Relaxed structures: P63/mcm Zr5Al3C(10-10) on Pa-3 CuS2(110)

1 cell of Zr5Al3C(10-10) on 1 of CuS2(110), with [0001] along [001]; the film is strained by +2.6% and −1.8% in the plane and −0.4% along its normal. The learned potential PET-MAD placed the film on the substrate, for up to three pairs of terminations. DFT then relaxed up to 6 Å on each side of the interface, with the rest of the substrate held and the rest of the film rigid, and the same atoms of each slab alone.

The interface (12 Al, 4 C, 12 Cu, 24 S and 20 Zr atoms), relaxed in r2SCAN+rVV10:
72
Lattice="5.7607 0 0 0 8.1468 0 0 0 40.32" pbc="T T F"
S 4.932 6.204 7.417
S 5.098 1.282 8.327
S 0.67 2.803 8.306
Cu 2.952 6.082 8.578
Cu 2.917 2.111 8.746
S 0.55 6.169 8.913
S 3.531 4.116 9.537
Cu 0.089 4.11 10.281
Cu 5.725 8.136 10.299
S 2.236 0.772 10.401
S 3.47 7.308 10.422
S 2.307 4.094 11.181
S 5.174 2.044 11.518
S 5.205 5.263 12.346
Cu 2.874 2.05 12.368
Cu 2.891 6.1 12.397
S 0.581 6.937 12.354
S 0.582 2.037 13.17
S 3.462 0 13.561
S 3.499 3.243 14.342
Cu 5.752 4.049 14.369
S 2.292 4.886 14.368
Cu 0.016 8.004 14.44
S 2.318 0.042 15.239
S 5.213 5.958 15.639
Cu 3.064 6.221 16.115
Cu 2.992 2.039 16.329
S 0.747 2.702 16.312
S 5.224 1.093 16.466
Cu 5.742 4.657 17.431
S 3.705 3.524 18.031
S 1.768 6.114 17.974
Cu 5.006 0.412 18.592
S 4.634 6.407 19.293
S 2.667 0.791 19.359
S 0.814 3.351 19.412
Al 1.083 7.294 19.838
Al 4.414 2.442 19.92
Zr 2.724 4.855 20.081
Zr 5.595 4.913 21.06
Zr 1.241 1.679 21.357
Zr 4.174 8.027 21.36
C 2.704 0.782 22.895
C 5.582 0.783 22.987
Zr 4.161 2.613 22.959
Al 1.548 4.074 22.992
Al 3.845 5.639 22.991
Zr 1.249 7.107 22.95
Zr 1.274 1.701 24.558
Zr 4.131 8.016 24.562
Zr 2.703 4.859 25.364
Zr 5.583 4.859 25.359
Al 4.143 2.422 25.847
Al 1.261 7.295 25.845
Al 1.258 3.218 27.247
Al 4.146 6.497 27.253
Zr 2.703 0.786 27.734
Zr 5.584 0.785 27.739
Zr 4.143 3.939 28.511
Zr 1.266 5.776 28.511
Al 1.274 0.015 30.117
Al 4.132 1.552 30.112
Zr 1.262 3.023 30.124
C 2.705 4.856 30.1
C 5.583 4.856 30.098
Zr 4.148 6.689 30.128
Zr 4.144 3.925 31.66
Zr 1.267 5.782 31.659
Zr 5.576 0.783 32.449
Zr 2.714 0.79 32.47
Al 1.256 3.228 33.007
Al 4.142 6.48 33.003

The slab of Pa-3 CuS2(110) alone (12 Cu and 24 S atoms), relaxed in r2SCAN+rVV10:
36
Lattice="5.7607 0 0 0 8.1468 0 0 0 25.6" pbc="T T F"
S 4.932 6.204 6.844
S 0.67 2.803 7.733
S 5.098 1.282 7.754
Cu 2.952 6.082 8.005
Cu 2.917 2.111 8.173
S 0.55 6.169 8.341
S 3.531 4.116 8.964
Cu 0.089 4.11 9.708
Cu 5.725 8.136 9.726
S 2.236 0.772 9.828
S 3.47 7.308 9.849
S 2.307 4.094 10.608
S 5.174 2.044 10.945
Cu 2.874 2.05 11.795
S 5.205 5.263 11.773
Cu 2.891 6.1 11.824
S 0.581 6.937 11.781
S 0.582 2.037 12.597
S 3.462 0 12.988
S 3.471 3.24 13.844
Cu 0.029 4.08 13.78
Cu 5.748 8.135 13.786
S 2.335 4.921 13.851
S 2.305 8.133 14.656
S 5.206 6.09 15.007
S 5.126 1.26 15.765
S 0.592 2.868 15.756
Cu 2.857 2.041 15.873
Cu 2.98 6.083 15.891
S 0.654 6.058 16.65
S 3.446 4.001 17.254
Cu 0.018 8.07 17.454
Cu 0.109 4.096 17.634
S 2.212 0.753 17.834
S 3.55 7.376 17.876
S 2.08 3.963 18.76

The strained slab of P63/mcm Zr5Al3C(10-10) alone (12 Al, 4 C and 20 Zr atoms), relaxed in r2SCAN+rVV10:
36
Lattice="5.7607 0 0 0 8.1468 0 0 0 26.88" pbc="T T F"
Al 4.062 2.42 6.957
Al 1.172 7.28 6.958
Zr 5.581 4.793 7.508
Zr 2.699 4.904 7.476
Zr 1.257 1.696 8.295
Zr 4.135 8.004 8.295
C 2.694 0.774 9.852
C 5.574 0.778 9.852
Zr 4.143 2.604 9.859
Al 1.282 4.071 9.86
Al 4.133 5.628 9.858
Zr 1.256 7.095 9.857
Zr 1.258 1.686 11.461
Zr 4.137 8.013 11.462
Zr 2.696 4.85 12.257
Zr 5.576 4.85 12.252
Al 4.136 2.413 12.74
Al 1.254 7.286 12.738
Al 1.252 3.209 14.14
Al 4.139 6.488 14.146
Zr 2.696 0.777 14.627
Zr 5.577 0.776 14.632
Zr 4.136 3.93 15.404
Zr 1.26 5.766 15.404
Al 1.267 0.006 17.01
Al 4.125 1.544 17.005
Zr 1.256 3.014 17.017
C 2.699 4.847 16.993
C 5.576 4.847 16.991
Zr 4.141 6.68 17.021
Zr 4.137 3.916 18.553
Zr 1.26 5.772 18.552
Zr 5.569 0.774 19.341
Zr 2.708 0.781 19.362
Al 1.25 3.219 19.9
Al 4.135 6.471 19.896
